Relaxed surfaces of YAlCaSi (Amm2)

Miller indices refer to the conventional cell with roughly a = 4.0 Å, b = 4.2 Å, c = 10.8 Å. A slab's termination, or an adsorbate's site, needn't be the most stable one. Unless it was free, the lattice is the bulk crystal's, which may come from another functional.

A (001) slab (3 Al, 3 Ca, 3 Si and 3 Y atoms), relaxed in PBEsol with the first 4 atoms held:
12
Lattice="3.9916 0 0 0 4.329 0 0 0 29.3919" pbc="T T F"
Ca 1.996 2.164 13.137
Al 0 0 13.992
Si 1.996 0 15.564
Y 0 2.164 16.255
Ca 1.996 0 7.676
Al 0 2.164 8.526
Si 1.996 2.164 10.076
Y 0 0 10.777
Ca 1.996 0 18.622
Al 0 2.164 19.494
Si 1.996 2.164 21.122
Y 0 0 21.637
